Relaxed structures: Fm-3m ZrN(100) on Fm-3m Ac(100)

8 cells of ZrN(100) on 5 of Ac(100), with [010] along [01-3]; the film is strained by −2.4% and −2.4% in the plane and +0.9% along its normal. The learned potential PET-MAD placed the film on the substrate, for up to three pairs of terminations. DFT then relaxed up to 6 Å on each side of the interface, with the rest of the substrate held and the rest of the film rigid, and the same atoms of each slab alone.

The interface (25 Ac, 48 N and 48 Zr atoms), relaxed in r2SCAN+rVV10:
121
Lattice="4.0002 8.0005 0 -8.0005 4.0002 0 0 0 40.32" pbc="T T F"
Ac -0.002 0.007 7.432
Ac -4.003 4.007 7.432
Ac -0.002 4.007 7.432
Ac -4.003 8.008 7.432
Ac -0.002 8.008 7.432
Ac -1.999 2.006 10.038
Ac -6 6.006 10.038
Ac -1.999 6.006 10.038
Ac 2.001 6.006 10.038
Ac -1.999 10.006 10.038
Ac 0 0 12.722
Ac -4 4 12.722
Ac 0 4 12.722
Ac -4 8.001 12.722
Ac 0 8.001 12.722
Ac 1.936 5.982 15.282
Ac -1.924 1.982 15.374
Ac -5.951 6.054 15.405
Ac -2.022 9.964 15.51
Ac -2.119 6.059 15.628
Ac -0.369 4.016 18.391
Ac -7.529 4.507 18.402
Ac 0.856 7.728 18.435
Ac -3.882 3.289 18.451
Ac -4.759 8.458 18.493
Zr -1.572 1.846 21.188
N -3.574 2.873 21.322
N -0.542 3.852 21.328
N -7.554 4.827 21.3
Zr -2.545 4.878 21.303
Zr 0.477 5.828 21.33
Zr -6.534 6.827 21.271
N 1.421 7.842 21.337
N -5.508 8.816 21.337
Zr -0.588 8.863 21.343
Zr -4.566 10.83 21.315
Zr -5.566 3.844 21.382
N -4.529 5.853 21.395
N -1.543 6.856 21.412
N -2.557 9.836 21.427
Zr -3.512 7.831 21.467
N -1.557 1.846 23.538
Zr 0.429 0.857 23.636
Zr -3.532 2.849 23.637
N -5.551 3.847 23.618
N -2.55 4.848 23.573
N 0.456 5.843 23.592
N -6.548 6.842 23.568
N -3.546 7.845 23.646
Zr -5.567 8.841 23.649
N -0.555 8.852 23.587
N -4.555 10.84 23.585
Zr -0.552 3.83 23.653
Zr -4.56 5.832 23.701
Zr -1.52 6.827 23.704
Zr 1.453 7.858 23.652
Zr -2.553 9.867 23.713
Zr -1.553 1.846 25.984
N -3.553 2.846 25.984
Zr -5.553 3.846 25.984
N -0.553 3.846 25.984
N -7.553 4.846 25.984
Zr -2.553 4.846 25.984
N -4.553 5.846 25.984
Zr 0.447 5.846 25.984
Zr -6.553 6.846 25.984
N -1.553 6.846 25.984
Zr -3.553 7.846 25.984
N 1.447 7.846 25.984
N -5.553 8.846 25.984
Zr -0.553 8.846 25.984
N -2.553 9.846 25.984
Zr -4.553 10.846 25.984
N -1.553 1.846 28.295
Zr -3.553 2.846 28.295
N -5.553 3.846 28.295
Zr -0.553 3.846 28.295
Zr -7.553 4.846 28.295
N -2.553 4.846 28.295
Zr -4.553 5.846 28.295
N 0.447 5.846 28.295
N -6.553 6.846 28.295
Zr -1.553 6.846 28.295
N -3.553 7.846 28.295
Zr 1.447 7.846 28.295
Zr -5.553 8.846 28.295
N -0.553 8.846 28.295
Zr -2.553 9.846 28.295
N -4.553 10.846 28.295
Zr -1.554 1.844 30.588
N -3.553 2.845 30.621
Zr -5.555 3.845 30.588
N -0.552 3.845 30.621
N -7.553 4.845 30.621
Zr -2.554 4.845 30.588
N -4.553 5.845 30.621
Zr 0.446 5.845 30.588
Zr -6.555 6.845 30.588
N -1.553 6.845 30.621
Zr -3.554 7.845 30.588
N 1.448 7.845 30.621
N -5.553 8.845 30.621
Zr -0.554 8.845 30.588
N -2.553 9.845 30.621
Zr -4.554 10.845 30.588
Zr -3.553 2.847 32.793
Zr -0.552 3.847 32.793
Zr -7.553 4.847 32.793
Zr -4.553 5.847 32.793
Zr -1.552 6.847 32.793
Zr 1.448 7.847 32.793
Zr -5.553 8.847 32.793
Zr -2.553 9.847 32.793
N -1.551 1.848 33.018
N -5.551 3.848 33.018
N -2.551 4.848 33.018
N 0.449 5.848 33.018
N -6.551 6.848 33.018
N -3.551 7.848 33.018
N -0.551 8.848 33.018
N -4.551 10.848 33.018

The strained slab of Fm-3m ZrN(100) alone (48 N and 48 Zr atoms), relaxed in r2SCAN+rVV10:
96
Lattice="4.0002 8.0005 0 -8.0005 4.0002 0 0 0 25.6" pbc="T T F"
N -3.563 2.844 6.945
N -0.563 3.844 6.945
N -7.563 4.844 6.945
N -4.563 5.844 6.945
N -1.563 6.844 6.945
N 1.437 7.844 6.945
N -5.563 8.844 6.945
N -2.563 9.845 6.945
Zr -1.563 1.844 7.111
Zr -5.563 3.844 7.111
Zr -2.563 4.844 7.111
Zr 0.437 5.844 7.111
Zr -6.563 6.844 7.111
Zr -3.563 7.844 7.111
Zr -0.562 8.844 7.111
Zr -4.563 10.845 7.111
N -1.563 1.844 9.324
Zr -3.563 2.844 9.345
N -5.563 3.844 9.323
Zr -0.563 3.844 9.346
Zr -7.563 4.844 9.345
N -2.563 4.844 9.324
Zr -4.563 5.844 9.345
N 0.437 5.844 9.324
N -6.563 6.844 9.324
Zr -1.563 6.844 9.345
N -3.563 7.844 9.324
Zr 1.437 7.844 9.345
Zr -5.563 8.844 9.345
N -0.563 8.844 9.324
Zr -2.563 9.844 9.345
N -4.563 10.845 9.324
Zr -1.563 1.844 11.644
N -3.563 2.844 11.644
Zr -5.563 3.844 11.644
N -0.563 3.844 11.644
N -7.563 4.844 11.644
Zr -2.563 4.844 11.644
N -4.563 5.844 11.644
Zr 0.437 5.844 11.644
Zr -6.563 6.844 11.644
N -1.563 6.844 11.644
Zr -3.563 7.844 11.644
N 1.437 7.844 11.644
N -5.563 8.844 11.644
Zr -0.563 8.844 11.644
N -2.563 9.844 11.644
Zr -4.563 10.844 11.644
N -1.563 1.844 13.956
Zr -3.563 2.844 13.956
N -5.563 3.844 13.956
Zr -0.563 3.844 13.956
Zr -7.563 4.844 13.956
N -2.563 4.844 13.956
Zr -4.563 5.844 13.956
N 0.437 5.844 13.956
N -6.563 6.844 13.956
Zr -1.563 6.844 13.956
N -3.563 7.844 13.956
Zr 1.437 7.844 13.956
Zr -5.563 8.844 13.956
N -0.563 8.844 13.956
Zr -2.563 9.844 13.956
N -4.563 10.844 13.956
Zr -1.564 1.842 16.248
Zr -5.565 3.843 16.248
Zr -2.565 4.843 16.248
Zr 0.436 5.843 16.248
Zr -6.565 6.843 16.248
Zr -3.564 7.843 16.248
Zr -0.564 8.843 16.248
Zr -4.565 10.843 16.248
N -3.563 2.843 16.281
N -0.563 3.843 16.281
N -7.563 4.843 16.281
N -4.563 5.843 16.281
N -1.563 6.843 16.281
N 1.438 7.843 16.281
N -5.563 8.843 16.281
N -2.563 9.844 16.281
Zr -3.563 2.845 18.453
Zr -0.562 3.845 18.453
Zr -7.563 4.845 18.453
Zr -4.563 5.845 18.453
Zr -1.563 6.845 18.453
Zr 1.438 7.845 18.453
Zr -5.563 8.845 18.453
Zr -2.563 9.845 18.453
N -1.561 1.846 18.678
N -5.561 3.846 18.678
N -2.561 4.846 18.678
N 0.439 5.846 18.678
N -6.561 6.846 18.678
N -3.561 7.846 18.678
N -0.561 8.846 18.678
N -4.561 10.846 18.678
